Relaxed structures from a DFT study of Cr on Ru's site at the prismatic ⟨a⟩ edge dislocation in Ru (P63/mmc)

They can include metastable forms and reference structures, such as a clean host or a free molecule. Learned potentials proposed many of the starting structures, and made any amorphous part.

The defect in the dipole's cell (CrRu647), relaxed in PBEsol with the first 420 atoms held:
648
Lattice="36.5623 0 0 1.2785 27.9945 0 0 0 8.4954" pbc="T T T"
Ru 16.396 1.511 0.001
Ru 13.59 1.647 0.001
Ru 35.95 1.571 0.001
Ru 2.203 1.706 0.001
Ru 5.069 1.844 0.001
Ru 10.767 1.772 0.001
Ru 7.897 1.909 0.001
Ru 20.654 3.629 0.001
Ru 17.89 3.741 0.001
Ru 31.65 3.666 0.001
Ru 34.426 3.784 0.001
Ru 0.657 3.914 0.001
Ru 15.121 3.865 0.001
Ru 12.313 3.998 0.001
Ru 3.474 4.056 0.001
Ru 9.509 4.143 0.001
Ru 6.395 4.243 0.001
Ru 22.066 5.915 0.001
Ru 24.777 5.869 0.001
Ru 27.488 5.876 0.001
Ru 30.207 5.932 0.001
Ru 19.352 6 0.001
Ru 32.933 6.026 0.001
Ru 16.627 6.112 0.001
Ru 35.669 6.143 0.001
Ru 13.882 6.231 0.001
Ru 1.887 6.271 0.001
Ru 4.671 6.44 0
Ru 8.126 6.424 0.002
Ru 11.076 6.373 0.001
Ru 23.445 8.224 0.001
Ru 26.122 8.202 0.002
Ru 28.802 8.229 0.001
Ru 20.774 8.295 0.001
Ru 31.477 8.304 0.001
Ru 18.115 8.397 0.001
Ru 34.137 8.417 0.001
Ru 15.479 8.521 0.001
Ru 36.764 8.554 0.001
Ru 2.775 8.739 0.001
Ru 12.884 8.674 0.001
Ru 5.314 8.927 0
Ru 10.343 8.872 0.001
Ru 7.816 8.973 0
Ru 24.787 10.545 0.002
Ru 27.44 10.544 0.001
Ru 22.142 10.601 0.001
Ru 30.089 10.6 0.002
Ru 19.509 10.702 0.001
Ru 32.725 10.705 0.001
Ru 16.89 10.828 0.001
Ru 35.343 10.842 0.001
Ru 1.378 11.002 0.001
Ru 14.286 10.968 0.001
Ru 11.699 11.111 0
Ru 3.963 11.15 0
Ru 9.12 11.232 0
Ru 6.54 11.268 0
Ru 20.863 13.015 0.002
Ru 18.256 13.143 0.001
Ru 33.964 13.14 0.001
Ru 15.657 13.281 0.001
Ru 36.562 13.297 0.001
Ru 2.6 13.446 0.001
Ru 13.059 13.422 0.001
Ru 10.453 13.534 0
Ru 5.211 13.555 0
Ru 7.834 13.588 0
Ru 17.01 15.596 0.001
Ru 1.245 15.732 0.001
Ru 14.404 15.726 0.001
Ru 3.868 15.844 0.001
Ru 11.784 15.834 0.001
Ru 6.508 15.903 0
Ru 9.151 15.898 0
Ru 15.769 18.034 0.001
Ru 2.503 18.141 0.001
Ru 13.133 18.141 0.001
Ru 5.159 18.216 0.001
Ru 7.822 18.243 0
Ru 10.483 18.217 0.001
Ru 14.523 20.439 0.001
Ru 3.776 20.514 0.001
Ru 11.845 20.524 0.001
Ru 6.469 20.566 0.001
Ru 9.158 20.57 0.001
Ru 15.982 22.708 0.001
Ru 2.343 22.786 0.001
Ru 13.249 22.813 0.001
Ru 5.077 22.868 0.001
Ru 7.804 22.904 0.001
Ru 10.526 22.884 0.001
Ru 3.651 25.136 0.001
Ru 14.694 25.067 0.001
Ru 6.417 25.216 0.001
Ru 9.171 25.229 0.001
Ru 11.925 25.176 0.001
Ru 16.175 27.292 0.001
Ru 2.173 27.36 0.001
Ru 13.38 27.418 0.001
Ru 4.981 27.483 0.001
Ru 10.567 27.534 0.001
Ru 7.786 27.562 0.001
Ru 14.957 0.839 2.125
Ru 0.827 0.902 2.125
Ru 3.659 1.037 2.125
Ru 12.157 0.965 2.125
Ru 6.496 1.134 2.125
Ru 9.307 1.102 2.125
Ru 19.245 2.928 2.125
Ru 16.472 3.05 2.125
Ru 33.07 2.978 2.125
Ru 35.86 3.106 2.125
Ru 2.108 3.243 2.125
Ru 13.678 3.187 2.125
Ru 10.872 3.315 2.124
Ru 4.968 3.399 2.125
Ru 7.934 3.515 2.124
Ru 23.413 5.112 2.125
Ru 26.134 5.093 2.125
Ru 28.861 5.13 2.125
Ru 20.689 5.183 2.125
Ru 31.595 5.213 2.125
Ru 17.957 5.288 2.125
Ru 34.339 5.323 2.125
Ru 0.541 5.446 2.125
Ru 15.217 5.404 2.125
Ru 12.43 5.527 2.125
Ru 3.346 5.568 2.125
Ru 6.318 5.638 2.125
Ru 9.603 5.611 2.124
Ru 24.779 7.427 2.125
Ru 27.469 7.432 2.125
Ru 22.092 7.472 2.125
Ru 30.161 7.484 2.125
Ru 19.414 7.556 2.125
Ru 32.845 7.577 2.125
Ru 16.748 7.666 2.125
Ru 35.508 7.695 2.125
Ru 1.57 7.84 2.125
Ru 14.112 7.795 2.125
Ru 4.108 8.04 2.125
Ru 6.596 8.019 2.122
Ru 11.534 7.96 2.124
Ru 9.025 8.075 2.125
Ru 23.453 9.779 2.125
Ru 26.115 9.755 2.125
Ru 28.778 9.782 2.125
Ru 20.803 9.855 2.125
Ru 31.433 9.858 2.125
Ru 18.169 9.961 2.125
Ru 34.069 9.974 2.125
Ru 15.552 10.085 2.125
Ru 36.681 10.11 2.125
Ru 12.957 10.219 2.124
Ru 2.706 10.267 2.124
Ru 5.28 10.43 2.124
Ru 10.38 10.374 2.124
Ru 7.823 10.495 2.124
Ru 24.786 12.099 2.125
Ru 22.152 12.162 2.125
Ru 19.533 12.269 2.125
Ru 32.691 12.267 2.125
Ru 16.926 12.399 2.125
Ru 35.298 12.409 2.125
Ru 14.328 12.541 2.125
Ru 1.331 12.571 2.125
Ru 3.927 12.704 2.124
Ru 11.735 12.678 2.124
Ru 6.529 12.803 2.124
Ru 9.135 12.777 2.124
Ru 18.28 14.714 2.125
Ru 15.679 14.852 2.125
Ru 36.534 14.86 2.125
Ru 2.579 14.997 2.124
Ru 13.073 14.981 2.124
Ru 5.198 15.096 2.124
Ru 7.83 15.126 2.124
Ru 10.457 15.081 2.124
Ru 17.046 17.167 2.125
Ru 1.212 17.295 2.125
Ru 14.427 17.294 2.125
Ru 3.847 17.399 2.124
Ru 11.796 17.395 2.124
Ru 6.497 17.454 2.124
Ru 9.149 17.451 2.124
Ru 15.822 19.598 2.125
Ru 2.46 19.695 2.125
Ru 13.163 19.7 2.124
Ru 5.136 19.769 2.124
Ru 7.815 19.795 2.124
Ru 10.493 19.772 2.124
Ru 14.585 21.995 2.125
Ru 3.73 22.066 2.125
Ru 6.45 22.121 2.124
Ru 9.16 22.127 2.124
Ru 11.872 22.081 2.124
Ru 2.289 24.333 2.125
Ru 16.049 24.255 2.125
Ru 5.052 24.422 2.124
Ru 10.537 24.442 2.125
Ru 13.284 24.367 2.125
Ru 7.796 24.463 2.124
Ru 17.544 26.485 2.125
Ru 14.748 26.611 2.125
Ru 37.363 26.559 2.125
Ru 3.606 26.682 2.125
Ru 11.949 26.733 2.125
Ru 6.4 26.777 2.125
Ru 9.174 26.795 2.124
Ru 16.396 1.511 4.249
Ru 13.59 1.647 4.249
Ru 35.95 1.571 4.249
Ru 2.203 1.706 4.249
Ru 5.069 1.844 4.248
Ru 10.767 1.772 4.249
Ru 7.897 1.909 4.248
Ru 20.654 3.629 4.249
Ru 17.89 3.741 4.249
Ru 31.65 3.666 4.249
Ru 34.426 3.784 4.249
Ru 0.657 3.914 4.249
Ru 15.121 3.864 4.249
Ru 12.313 3.998 4.249
Ru 3.474 4.056 4.248
Ru 9.509 4.143 4.249
Ru 6.395 4.243 4.249
Ru 22.066 5.915 4.249
Ru 24.777 5.869 4.249
Ru 27.488 5.876 4.249
Ru 30.207 5.932 4.249
Ru 19.352 6 4.249
Ru 32.933 6.026 4.249
Ru 16.627 6.112 4.249
Ru 35.669 6.143 4.249
Ru 13.882 6.231 4.248
Ru 1.887 6.271 4.248
Ru 4.671 6.439 4.248
Ru 8.126 6.424 4.25
Ru 11.076 6.373 4.249
Ru 23.445 8.224 4.249
Ru 26.122 8.202 4.249
Ru 28.802 8.229 4.249
Ru 20.774 8.295 4.249
Ru 31.477 8.304 4.249
Ru 18.115 8.397 4.249
Ru 34.137 8.417 4.249
Ru 15.479 8.521 4.249
Ru 36.764 8.554 4.249
Ru 2.775 8.739 4.248
Ru 12.884 8.674 4.248
Ru 5.314 8.927 4.248
Ru 10.343 8.872 4.249
Ru 7.816 8.973 4.247
Ru 24.787 10.545 4.249
Ru 27.44 10.544 4.249
Ru 22.142 10.601 4.249
Ru 30.089 10.6 4.249
Ru 19.509 10.702 4.249
Ru 32.725 10.705 4.249
Ru 16.89 10.828 4.249
Ru 35.343 10.842 4.249
Ru 1.378 11.002 4.248
Ru 14.286 10.968 4.249
Ru 11.699 11.111 4.248
Ru 3.963 11.15 4.248
Ru 9.12 11.232 4.248
Ru 6.54 11.268 4.248
Ru 20.863 13.015 4.249
Ru 18.256 13.143 4.249
Ru 33.964 13.14 4.249
Ru 15.657 13.281 4.249
Ru 36.562 13.297 4.249
Ru 2.6 13.446 4.248
Ru 13.059 13.422 4.248
Ru 10.453 13.534 4.248
Ru 5.211 13.555 4.248
Ru 7.834 13.588 4.248
Ru 17.01 15.596 4.249
Ru 1.245 15.732 4.248
Ru 14.404 15.726 4.248
Ru 3.868 15.844 4.248
Ru 11.784 15.834 4.248
Ru 6.508 15.903 4.248
Ru 9.151 15.898 4.248
Ru 15.769 18.034 4.249
Ru 2.503 18.141 4.248
Ru 13.133 18.141 4.248
Ru 5.159 18.216 4.248
Ru 7.822 18.243 4.248
Ru 10.483 18.217 4.248
Ru 14.523 20.439 4.248
Ru 3.776 20.514 4.248
Ru 11.845 20.524 4.248
Ru 6.469 20.566 4.248
Ru 9.158 20.57 4.248
Ru 15.982 22.708 4.249
Ru 2.343 22.786 4.249
Ru 13.249 22.813 4.248
Ru 5.077 22.868 4.248
Ru 7.804 22.904 4.248
Ru 10.526 22.884 4.248
Ru 3.651 25.136 4.249
Ru 14.694 25.067 4.249
Ru 6.417 25.216 4.248
Ru 9.171 25.229 4.248
Ru 11.925 25.176 4.248
Ru 16.175 27.292 4.249
Ru 2.173 27.36 4.249
Ru 13.38 27.418 4.249
Ru 4.981 27.483 4.249
Ru 10.567 27.534 4.248
Ru 7.786 27.562 4.248
Ru 14.957 0.839 6.372
Ru 0.827 0.902 6.372
Ru 3.659 1.037 6.372
Ru 12.157 0.965 6.373
Ru 6.496 1.134 6.372
Ru 9.307 1.102 6.372
Ru 19.245 2.928 6.373
Ru 16.472 3.05 6.373
Ru 33.07 2.978 6.373
Ru 35.86 3.106 6.372
Ru 2.108 3.243 6.372
Ru 13.678 3.187 6.373
Ru 10.872 3.315 6.372
Ru 4.968 3.399 6.372
Ru 7.934 3.515 6.372
Ru 23.413 5.112 6.373
Ru 26.134 5.093 6.373
Ru 28.861 5.13 6.373
Ru 20.689 5.183 6.373
Ru 31.595 5.213 6.373
Ru 17.957 5.288 6.373
Ru 34.339 5.323 6.372
Ru 0.541 5.446 6.372
Ru 15.217 5.404 6.373
Ru 12.43 5.527 6.373
Ru 3.346 5.568 6.373
Ru 6.318 5.638 6.373
Ru 9.602 5.611 6.372
Ru 24.779 7.427 6.373
Ru 27.469 7.432 6.373
Ru 22.092 7.472 6.373
Ru 30.161 7.484 6.373
Ru 19.414 7.556 6.373
Ru 32.845 7.577 6.372
Ru 16.748 7.666 6.373
Ru 35.508 7.695 6.373
Ru 1.57 7.84 6.373
Ru 14.112 7.795 6.372
Ru 4.108 8.04 6.372
Ru 6.596 8.019 6.37
Ru 11.534 7.96 6.372
Ru 9.025 8.075 6.372
Ru 23.453 9.779 6.373
Ru 26.115 9.755 6.373
Ru 28.778 9.782 6.373
Ru 20.803 9.855 6.373
Ru 31.433 9.858 6.373
Ru 18.169 9.961 6.373
Ru 34.069 9.974 6.373
Ru 15.552 10.085 6.372
Ru 36.681 10.11 6.372
Ru 12.957 10.219 6.372
Ru 2.706 10.267 6.372
Ru 5.28 10.43 6.371
Ru 10.38 10.374 6.372
Ru 7.823 10.495 6.371
Ru 24.786 12.099 6.373
Ru 22.152 12.162 6.373
Ru 19.533 12.269 6.373
Ru 32.691 12.267 6.373
Ru 16.926 12.399 6.372
Ru 35.298 12.409 6.372
Ru 14.328 12.541 6.372
Ru 1.331 12.571 6.372
Ru 3.927 12.704 6.372
Ru 11.735 12.678 6.372
Ru 6.529 12.803 6.371
Ru 9.135 12.777 6.371
Ru 18.28 14.714 6.372
Ru 15.679 14.852 6.372
Ru 36.534 14.86 6.372
Ru 2.579 14.997 6.372
Ru 13.073 14.981 6.372
Ru 5.198 15.096 6.371
Ru 7.83 15.126 6.372
Ru 10.457 15.081 6.371
Ru 17.046 17.167 6.372
Ru 1.212 17.295 6.372
Ru 14.427 17.294 6.372
Ru 3.847 17.399 6.372
Ru 11.796 17.395 6.372
Ru 6.497 17.454 6.372
Ru 9.149 17.451 6.372
Ru 15.822 19.598 6.372
Ru 2.46 19.695 6.372
Ru 13.163 19.7 6.372
Ru 5.136 19.769 6.372
Ru 7.815 19.795 6.372
Ru 10.493 19.772 6.372
Ru 14.585 21.995 6.372
Ru 3.73 22.066 6.372
Ru 6.45 22.121 6.372
Ru 9.16 22.127 6.372
Ru 11.872 22.081 6.372
Ru 2.289 24.333 6.372
Ru 16.049 24.255 6.372
Ru 5.052 24.422 6.372
Ru 10.537 24.442 6.372
Ru 13.284 24.367 6.372
Ru 7.796 24.463 6.372
Ru 17.544 26.485 6.372
Ru 14.748 26.611 6.372
Ru 37.363 26.559 6.372
Ru 3.606 26.682 6.372
Ru 11.949 26.733 6.372
Ru 6.4 26.777 6.372
Ru 9.174 26.795 6.372
Ru 24.764 1.207 0.001
Ru 27.537 1.222 0.001
Ru 21.983 1.269 0.001
Ru 30.329 1.31 0.001
Ru 19.189 1.385 0.001
Ru 33.134 1.436 0.001
Ru 26.142 3.536 0.001
Ru 23.401 3.556 0.001
Ru 28.888 3.575 0.001
Ru 23.48 12.917 0.001
Ru 26.105 12.871 0.001
Ru 28.74 12.9 0.002
Ru 31.357 12.998 0.001
Ru 24.81 15.234 0.002
Ru 27.409 15.186 0.002
Ru 22.206 15.321 0.001
Ru 30.008 15.297 0.002
Ru 32.607 15.424 0.001
Ru 19.612 15.456 0.001
Ru 35.201 15.588 0.001
Ru 26.131 17.513 0.002
Ru 23.568 17.628 0.001
Ru 28.661 17.551 0.002
Ru 31.233 17.719 0.001
Ru 20.988 17.777 0.001
Ru 18.389 17.91 0.001
Ru 33.819 17.885 0.001
Ru 36.43 18.025 0.001
Ru 24.949 19.898 0.002
Ru 29.835 19.928 0.001
Ru 22.429 20.047 0.001
Ru 19.834 20.201 0.001
Ru 27.39 20.23 0
Ru 32.366 20.151 0.001
Ru 17.193 20.328 0.001
Ru 34.99 20.302 0.001
Ru 1.091 20.423 0.001
Ru 24.336 22.386 0.002
Ru 30.579 22.417 0.001
Ru 21.508 22.471 0.001
Cr 27.487 22.506 0.002
Ru 33.377 22.548 0.001
Ru 18.724 22.59 0.001
Ru 36.154 22.675 0.001
Ru 25.936 24.536 0.002
Ru 28.967 24.576 0.002
Ru 23.076 24.682 0.002
Ru 31.805 24.745 0.001
Ru 20.254 24.81 0.001
Ru 17.468 24.944 0.001
Ru 34.636 24.887 0.001
Ru 37.427 25.019 0.001
Ru 24.613 26.919 0.001
Ru 27.436 26.866 0.002
Ru 21.779 27.03 0.001
Ru 30.271 26.96 0.001
Ru 33.104 27.087 0.001
Ru 18.979 27.158 0.001
Ru 35.919 27.225 0.001
Ru 26.152 0.438 2.125
Ru 23.362 0.476 2.126
Ru 28.952 0.513 2.126
Ru 20.557 0.579 2.125
Ru 31.762 0.632 2.125
Ru 17.762 0.704 2.125
Ru 34.575 0.768 2.125
Ru 22.012 2.824 2.125
Ru 24.769 2.771 2.125
Ru 27.522 2.784 2.125
Ru 30.288 2.86 2.125
Ru 27.429 12.095 2.125
Ru 30.069 12.154 2.125
Ru 26.104 14.41 2.127
Ru 28.727 14.441 2.127
Ru 23.487 14.466 2.125
Ru 31.337 14.549 2.125
Ru 20.88 14.575 2.125
Ru 33.938 14.699 2.125
Ru 27.402 16.729 2.121
Ru 24.826 16.773 2.125
Ru 29.979 16.84 2.126
Ru 22.245 16.888 2.125
Ru 19.655 17.029 2.125
Ru 32.562 16.993 2.126
Ru 35.158 17.154 2.125
Ru 26.144 19.036 2.132
Ru 23.609 19.129 2.126
Ru 28.632 19.064 2.135
Ru 31.173 19.241 2.126
Ru 21.064 19.325 2.123
Ru 33.738 19.44 2.124
Ru 18.463 19.474 2.124
Ru 36.363 19.583 2.125
Ru 22.867 21.626 2.127
Ru 25.84 21.575 2.064
Ru 29.12 21.573 2.058
Ru 32.031 21.71 2.129
Ru 20.06 21.764 2.125
Ru 17.312 21.883 2.125
Ru 34.816 21.856 2.125
Ru 1.001 21.973 2.125
Ru 27.48 23.769 2.099
Ru 24.437 23.853 2.125
Ru 30.445 23.914 2.124
Ru 21.624 23.999 2.125
Ru 18.819 24.13 2.125
Ru 33.265 24.08 2.126
Ru 36.069 24.212 2.125
Ru 26.017 26.115 2.127
Ru 28.868 26.148 2.125
Ru 23.171 26.227 2.127
Ru 20.346 26.349 2.124
Ru 31.715 26.283 2.127
Ru 34.546 26.421 2.125
Ru 24.765 1.206 4.249
Ru 27.536 1.221 4.249
Ru 21.983 1.27 4.249
Ru 30.33 1.312 4.249
Ru 19.189 1.385 4.249
Ru 33.134 1.436 4.249
Ru 26.142 3.536 4.249
Ru 23.4 3.556 4.249
Ru 28.889 3.576 4.249
Ru 23.479 12.917 4.249
Ru 26.106 12.871 4.249
Ru 28.739 12.9 4.249
Ru 31.358 12.998 4.249
Ru 24.805 15.226 4.249
Ru 27.409 15.197 4.249
Ru 22.204 15.321 4.249
Ru 30.012 15.289 4.249
Ru 32.608 15.425 4.249
Ru 19.611 15.455 4.249
Ru 35.201 15.588 4.249
Ru 26.123 17.514 4.25
Ru 23.565 17.626 4.249
Ru 28.664 17.558 4.249
Ru 31.233 17.723 4.249
Ru 20.986 17.779 4.249
Ru 18.388 17.91 4.249
Ru 33.819 17.888 4.249
Ru 36.431 18.026 4.249
Ru 24.923 19.93 4.248
Ru 22.411 20.039 4.249
Ru 29.837 19.969 4.249
Ru 32.374 20.147 4.249
Ru 19.831 20.199 4.249
Ru 17.192 20.328 4.249
Ru 34.991 20.302 4.249
Ru 1.091 20.423 4.249
Ru 24.368 22.386 4.249
Ru 27.518 22.397 4.249
Ru 30.535 22.419 4.248
Ru 21.51 22.471 4.249
Ru 33.379 22.548 4.249
Ru 18.725 22.59 4.249
Ru 36.152 22.674 4.249
Ru 25.969 24.516 4.25
Ru 28.949 24.574 4.249
Ru 23.076 24.677 4.249
Ru 31.804 24.739 4.249
Ru 20.257 24.81 4.249
Ru 17.468 24.944 4.248
Ru 34.633 24.888 4.249
Ru 37.427 25.019 4.249
Ru 24.614 26.914 4.249
Ru 27.438 26.87 4.249
Ru 21.781 27.029 4.249
Ru 30.27 26.958 4.249
Ru 33.102 27.086 4.249
Ru 18.98 27.157 4.249
Ru 35.918 27.225 4.249
Ru 27.366 19.984 4.25
Ru 26.152 0.438 6.373
Ru 23.362 0.476 6.372
Ru 28.951 0.513 6.372
Ru 20.557 0.579 6.372
Ru 31.762 0.632 6.372
Ru 17.762 0.704 6.372
Ru 34.575 0.768 6.373
Ru 22.012 2.824 6.373
Ru 24.769 2.771 6.373
Ru 27.522 2.784 6.373
Ru 30.288 2.86 6.373
Ru 27.429 12.095 6.373
Ru 30.069 12.154 6.373
Ru 26.104 14.41 6.371
Ru 28.727 14.441 6.371
Ru 23.488 14.466 6.373
Ru 31.337 14.549 6.373
Ru 20.88 14.575 6.373
Ru 33.938 14.699 6.373
Ru 27.402 16.73 6.377
Ru 24.826 16.773 6.373
Ru 29.979 16.84 6.372
Ru 22.245 16.888 6.373
Ru 19.655 17.029 6.373
Ru 32.562 16.993 6.372
Ru 35.158 17.154 6.373
Ru 26.143 19.036 6.366
Ru 23.609 19.13 6.371
Ru 28.632 19.064 6.362
Ru 31.173 19.241 6.372
Ru 21.064 19.325 6.376
Ru 33.738 19.44 6.374
Ru 18.463 19.474 6.373
Ru 36.363 19.583 6.373
Ru 22.866 21.626 6.371
Ru 25.84 21.575 6.433
Ru 29.12 21.572 6.444
Ru 32.031 21.711 6.369
Ru 20.06 21.764 6.373
Ru 17.312 21.883 6.372
Ru 34.816 21.855 6.373
Ru 1.001 21.973 6.372
Ru 27.481 23.769 6.399
Ru 24.437 23.853 6.372
Ru 30.445 23.914 6.374
Ru 21.624 23.999 6.372
Ru 18.819 24.129 6.372
Ru 33.265 24.08 6.372
Ru 36.069 24.213 6.372
Ru 26.017 26.114 6.372
Ru 28.868 26.148 6.374
Ru 23.171 26.227 6.37
Ru 20.346 26.349 6.373
Ru 31.716 26.283 6.371
Ru 34.546 26.421 6.373
